Relaxed structures from a DFT study of cyclo[CCHCHCHCH] adsorbed on Ir(111)

They can include metastable forms and reference structures, such as a clean host or a free molecule. Learned potentials proposed many of the starting structures, and made any amorphous part.

A slab (C5H4Ir96), relaxed in rev-vdW-DF2 with the first 64 atoms held:
105
Lattice="10.9144 0 0 -5.4572 9.4522 0 0 0 27.5" pbc="T T F"
Ir 1.364 0.788 6
Ir 4.093 0.788 6
Ir 6.822 0.788 6
Ir 9.55 0.788 6
Ir 0 3.151 6
Ir 2.729 3.151 6
Ir 5.457 3.151 6
Ir 8.186 3.151 6
Ir -1.364 5.514 6
Ir 1.364 5.514 6
Ir 4.093 5.514 6
Ir 6.822 5.514 6
Ir -2.729 7.877 6
Ir 0 7.877 6
Ir 2.729 7.877 6
Ir 5.457 7.877 6
Ir 0 0 8.228
Ir 2.729 0 8.228
Ir 5.457 0 8.228
Ir 8.186 0 8.228
Ir -1.364 2.363 8.228
Ir 1.364 2.363 8.228
Ir 4.093 2.363 8.228
Ir 6.822 2.363 8.228
Ir -2.729 4.726 8.228
Ir 0 4.726 8.228
Ir 2.729 4.726 8.228
Ir 5.457 4.726 8.228
Ir -4.093 7.089 8.228
Ir -1.364 7.089 8.228
Ir 1.364 7.089 8.228
Ir 4.093 7.089 8.228
Ir 0 1.575 10.456
Ir 2.729 1.575 10.456
Ir 5.457 1.575 10.456
Ir 8.186 1.575 10.456
Ir -1.364 3.938 10.456
Ir 1.364 3.938 10.456
Ir 4.093 3.938 10.456
Ir 6.822 3.938 10.456
Ir -2.729 6.301 10.456
Ir 0 6.301 10.456
Ir 2.729 6.301 10.456
Ir 5.457 6.301 10.456
Ir -4.093 8.665 10.456
Ir -1.364 8.665 10.456
Ir 1.364 8.665 10.456
Ir 4.093 8.665 10.456
Ir 1.364 0.788 12.684
Ir 4.093 0.788 12.684
Ir 6.822 0.788 12.684
Ir 9.55 0.788 12.684
Ir 0 3.151 12.684
Ir 2.729 3.151 12.684
Ir 5.457 3.151 12.684
Ir 8.186 3.151 12.684
Ir -1.364 5.514 12.684
Ir 1.364 5.514 12.684
Ir 4.093 5.514 12.684
Ir 6.822 5.514 12.684
Ir -2.729 7.877 12.684
Ir 0 7.877 12.684
Ir 2.729 7.877 12.684
Ir 5.457 7.877 12.684
Ir 0.007 0.014 14.908
Ir 2.73 0.001 14.894
Ir 8.195 0.002 14.894
Ir -1.348 2.359 14.918
Ir 1.359 2.358 14.921
Ir 4.093 2.364 14.895
Ir 6.829 2.364 14.894
Ir -2.712 4.722 14.917
Ir 0.005 4.703 14.93
Ir 2.721 4.72 14.915
Ir 5.461 4.731 14.892
Ir -4.091 7.095 14.901
Ir -1.356 7.08 14.903
Ir 1.364 7.079 14.904
Ir 4.099 7.094 14.898
Ir 0.005 9.449 14.895
Ir 2.784 1.546 17.069
Ir 8.156 1.549 17.068
Ir 5.47 1.57 17.079
Ir 4.127 3.938 17.073
Ir 6.809 3.936 17.073
Ir -1.408 3.963 17.142
Ir 1.428 3.958 17.136
Ir -2.728 6.318 17.078
Ir 0.011 6.327 17.095
Ir 2.749 6.315 17.079
Ir 5.466 6.3 17.077
Ir -4.082 8.667 17.081
Ir -1.352 8.66 17.082
Ir 1.378 8.659 17.08
Ir 4.104 8.671 17.081
Ir 0.016 1.543 17.221
C 0.008 2.809 18.792
C -1.171 3.554 19.262
C 1.187 3.561 19.259
H 2.103 3.046 19.56
H 8.827 3.037 19.558
C -0.678 4.707 20.021
C 0.69 4.712 20.018
H -1.325 5.433 20.512
H 1.334 5.441 20.508

A slab (C5H4Ir96), relaxed in rev-vdW-DF2 with the first 64 atoms held:
105
Lattice="10.9144 0 0 -5.4572 9.4522 0 0 0 27.5" pbc="T T F"
Ir 1.364 0.788 6
Ir 4.093 0.788 6
Ir 6.822 0.788 6
Ir 9.55 0.788 6
Ir 0 3.151 6
Ir 2.729 3.151 6
Ir 5.457 3.151 6
Ir 8.186 3.151 6
Ir -1.364 5.514 6
Ir 1.364 5.514 6
Ir 4.093 5.514 6
Ir 6.822 5.514 6
Ir -2.729 7.877 6
Ir 0 7.877 6
Ir 2.729 7.877 6
Ir 5.457 7.877 6
Ir 0 0 8.228
Ir 2.729 0 8.228
Ir 5.457 0 8.228
Ir 8.186 0 8.228
Ir -1.364 2.363 8.228
Ir 1.364 2.363 8.228
Ir 4.093 2.363 8.228
Ir 6.822 2.363 8.228
Ir -2.729 4.726 8.228
Ir 0 4.726 8.228
Ir 2.729 4.726 8.228
Ir 5.457 4.726 8.228
Ir -4.093 7.089 8.228
Ir -1.364 7.089 8.228
Ir 1.364 7.089 8.228
Ir 4.093 7.089 8.228
Ir 0 1.575 10.456
Ir 2.729 1.575 10.456
Ir 5.457 1.575 10.456
Ir 8.186 1.575 10.456
Ir -1.364 3.938 10.456
Ir 1.364 3.938 10.456
Ir 4.093 3.938 10.456
Ir 6.822 3.938 10.456
Ir -2.729 6.301 10.456
Ir 0 6.301 10.456
Ir 2.729 6.301 10.456
Ir 5.457 6.301 10.456
Ir -4.093 8.665 10.456
Ir -1.364 8.665 10.456
Ir 1.364 8.665 10.456
Ir 4.093 8.665 10.456
Ir 1.364 0.788 12.684
Ir 4.093 0.788 12.684
Ir 6.822 0.788 12.684
Ir 9.55 0.788 12.684
Ir 0 3.151 12.684
Ir 2.729 3.151 12.684
Ir 5.457 3.151 12.684
Ir 8.186 3.151 12.684
Ir -1.364 5.514 12.684
Ir 1.364 5.514 12.684
Ir 4.093 5.514 12.684
Ir 6.822 5.514 12.684
Ir -2.729 7.877 12.684
Ir 0 7.877 12.684
Ir 2.729 7.877 12.684
Ir 5.457 7.877 12.684
Ir 5.463 0.029 14.922
Ir 8.189 -0.001 14.901
Ir -1.362 2.362 14.89
Ir 1.374 2.36 14.894
Ir 4.111 2.363 14.912
Ir 6.822 2.365 14.931
Ir 0.004 4.733 14.886
Ir 2.733 4.736 14.884
Ir 5.469 4.715 14.909
Ir 8.172 4.718 14.919
Ir -1.367 7.096 14.905
Ir 1.371 7.103 14.898
Ir 4.112 7.071 14.911
Ir 6.811 7.064 14.919
Ir -5.449 9.437 14.894
Ir -2.725 9.449 14.9
Ir 2.706 1.548 17.081
Ir 8.258 1.523 17.065
Ir 0.021 1.562 17.077
Ir -1.289 3.932 17.064
Ir 1.363 3.933 17.064
Ir 4.027 3.952 17.055
Ir -2.678 6.323 17.069
Ir 0.02 6.303 17.074
Ir 2.71 6.321 17.066
Ir 4.119 8.646 17.085
Ir -4.086 8.65 17.084
Ir -1.347 8.677 17.085
Ir 1.377 8.67 17.085
Ir 6.957 3.938 17.223
Ir 5.434 6.274 17.25
Ir 5.439 1.564 17.259
C 5.593 2.884 18.809
C 4.597 3.98 19.052
C 5.399 5.26 19.225
C 6.894 3.37 19.275
C 6.798 4.801 19.353
H 7.726 2.755 19.618
H 3.748 3.789 19.718
H 7.602 5.447 19.713
H 5.042 6.022 19.928

A slab (C5H4Ir96), relaxed in rev-vdW-DF2 with the first 64 atoms held:
105
Lattice="10.9144 0 0 -5.4572 9.4522 0 0 0 27.5" pbc="T T F"
Ir 1.364 0.788 6
Ir 4.093 0.788 6
Ir 6.822 0.788 6
Ir 9.55 0.788 6
Ir 0 3.151 6
Ir 2.729 3.151 6
Ir 5.457 3.151 6
Ir 8.186 3.151 6
Ir -1.364 5.514 6
Ir 1.364 5.514 6
Ir 4.093 5.514 6
Ir 6.822 5.514 6
Ir -2.729 7.877 6
Ir 0 7.877 6
Ir 2.729 7.877 6
Ir 5.457 7.877 6
Ir 0 0 8.228
Ir 2.729 0 8.228
Ir 5.457 0 8.228
Ir 8.186 0 8.228
Ir -1.364 2.363 8.228
Ir 1.364 2.363 8.228
Ir 4.093 2.363 8.228
Ir 6.822 2.363 8.228
Ir -2.729 4.726 8.228
Ir 0 4.726 8.228
Ir 2.729 4.726 8.228
Ir 5.457 4.726 8.228
Ir -4.093 7.089 8.228
Ir -1.364 7.089 8.228
Ir 1.364 7.089 8.228
Ir 4.093 7.089 8.228
Ir 0 1.575 10.456
Ir 2.729 1.575 10.456
Ir 5.457 1.575 10.456
Ir 8.186 1.575 10.456
Ir -1.364 3.938 10.456
Ir 1.364 3.938 10.456
Ir 4.093 3.938 10.456
Ir 6.822 3.938 10.456
Ir -2.729 6.301 10.456
Ir 0 6.301 10.456
Ir 2.729 6.301 10.456
Ir 5.457 6.301 10.456
Ir -4.093 8.665 10.456
Ir -1.364 8.665 10.456
Ir 1.364 8.665 10.456
Ir 4.093 8.665 10.456
Ir 1.364 0.788 12.684
Ir 4.093 0.788 12.684
Ir 6.822 0.788 12.684
Ir 9.55 0.788 12.684
Ir 0 3.151 12.684
Ir 2.729 3.151 12.684
Ir 5.457 3.151 12.684
Ir 8.186 3.151 12.684
Ir -1.364 5.514 12.684
Ir 1.364 5.514 12.684
Ir 4.093 5.514 12.684
Ir 6.822 5.514 12.684
Ir -2.729 7.877 12.684
Ir 0 7.877 12.684
Ir 2.729 7.877 12.684
Ir 5.457 7.877 12.684
Ir 2.726 0.003 14.895
Ir 5.462 0.008 14.885
Ir 8.199 0.006 14.896
Ir -1.339 2.342 14.927
Ir 1.343 2.337 14.937
Ir 4.091 2.373 14.902
Ir 6.831 2.376 14.907
Ir -2.724 4.722 14.904
Ir 0.004 4.706 14.9
Ir 2.732 4.721 14.901
Ir 5.463 4.761 14.928
Ir -1.36 7.085 14.895
Ir 1.371 7.085 14.895
Ir 4.103 7.082 14.913
Ir 6.823 7.078 14.911
Ir -5.451 9.439 14.9
Ir -4.001 8.653 17.042
Ir 4.024 8.664 17.045
Ir 2.781 1.596 17.07
Ir 5.47 1.574 17.075
Ir 8.157 1.604 17.067
Ir -1.342 3.924 17.095
Ir 1.365 3.925 17.09
Ir 4.108 3.956 17.088
Ir 6.824 3.957 17.093
Ir -2.669 6.264 17.076
Ir 0.014 6.29 17.078
Ir 2.699 6.265 17.081
Ir -1.32 8.664 17.065
Ir 1.342 8.661 17.064
Ir 5.47 6.314 17.315
Ir 0.018 1.519 17.358
C 5.465 7.782 18.797
C -4.262 8.625 19.11
C 4.28 8.625 19.114
C 0.72 0.556 19.387
C 10.212 0.554 19.392
H -3.389 8.219 19.625
H 3.402 8.215 19.619
H 1.335 1.301 19.89
H 9.6 1.303 19.893

A slab (C5H4Ir96), relaxed in rev-vdW-DF2 with the first 64 atoms held:
105
Lattice="10.9144 0 0 -5.4572 9.4522 0 0 0 27.5" pbc="T T F"
Ir 1.364 0.788 6
Ir 4.093 0.788 6
Ir 6.822 0.788 6
Ir 9.55 0.788 6
Ir 0 3.151 6
Ir 2.729 3.151 6
Ir 5.457 3.151 6
Ir 8.186 3.151 6
Ir -1.364 5.514 6
Ir 1.364 5.514 6
Ir 4.093 5.514 6
Ir 6.822 5.514 6
Ir -2.729 7.877 6
Ir 0 7.877 6
Ir 2.729 7.877 6
Ir 5.457 7.877 6
Ir 0 0 8.228
Ir 2.729 0 8.228
Ir 5.457 0 8.228
Ir 8.186 0 8.228
Ir -1.364 2.363 8.228
Ir 1.364 2.363 8.228
Ir 4.093 2.363 8.228
Ir 6.822 2.363 8.228
Ir -2.729 4.726 8.228
Ir 0 4.726 8.228
Ir 2.729 4.726 8.228
Ir 5.457 4.726 8.228
Ir -4.093 7.089 8.228
Ir -1.364 7.089 8.228
Ir 1.364 7.089 8.228
Ir 4.093 7.089 8.228
Ir 0 1.575 10.456
Ir 2.729 1.575 10.456
Ir 5.457 1.575 10.456
Ir 8.186 1.575 10.456
Ir -1.364 3.938 10.456
Ir 1.364 3.938 10.456
Ir 4.093 3.938 10.456
Ir 6.822 3.938 10.456
Ir -2.729 6.301 10.456
Ir 0 6.301 10.456
Ir 2.729 6.301 10.456
Ir 5.457 6.301 10.456
Ir -4.093 8.665 10.456
Ir -1.364 8.665 10.456
Ir 1.364 8.665 10.456
Ir 4.093 8.665 10.456
Ir 1.364 0.788 12.684
Ir 4.093 0.788 12.684
Ir 6.822 0.788 12.684
Ir 9.55 0.788 12.684
Ir 0 3.151 12.684
Ir 2.729 3.151 12.684
Ir 5.457 3.151 12.684
Ir 8.186 3.151 12.684
Ir -1.364 5.514 12.684
Ir 1.364 5.514 12.684
Ir 4.093 5.514 12.684
Ir 6.822 5.514 12.684
Ir -2.729 7.877 12.684
Ir 0 7.877 12.684
Ir 2.729 7.877 12.684
Ir 5.457 7.877 12.684
Ir 1.363 2.359 14.894
Ir 4.104 2.356 14.885
Ir 6.835 2.358 14.899
Ir 9.548 2.363 14.904
Ir -0.006 4.73 14.898
Ir 2.732 4.729 14.894
Ir 5.469 4.724 14.894
Ir -2.728 4.75 14.921
Ir -1.385 7.076 14.921
Ir 1.363 7.092 14.904
Ir 4.094 7.095 14.909
Ir 6.813 7.094 14.897
Ir -2.721 9.443 14.893
Ir 0.011 9.442 14.899
Ir 5.453 9.449 14.909
Ir 2.773 9.427 14.952
Ir 5.43 6.237 17.044
Ir -4.05 8.721 17.043
Ir -0.003 1.624 17.065
Ir 2.755 1.592 17.058
Ir 5.47 1.568 17.085
Ir 8.205 1.564 17.094
Ir 1.374 3.933 17.085
Ir 4.091 3.908 17.058
Ir 6.838 3.889 17.071
Ir -1.367 3.954 17.097
Ir -0.015 6.296 17.097
Ir 2.685 6.28 17.065
Ir -1.314 8.675 17.071
Ir 1.384 8.654 17.094
Ir -2.744 6.31 17.331
Ir 4.135 8.64 17.405
C -4.019 7.045 18.816
C 5.573 6.441 19.122
C -4.155 8.493 19.122
C 4.611 7.543 19.393
C 5.324 8.777 19.393
H 5.476 5.473 19.618
H -3.364 9.059 19.617
H 10.448 0.228 19.903
H 3.661 7.382 19.903
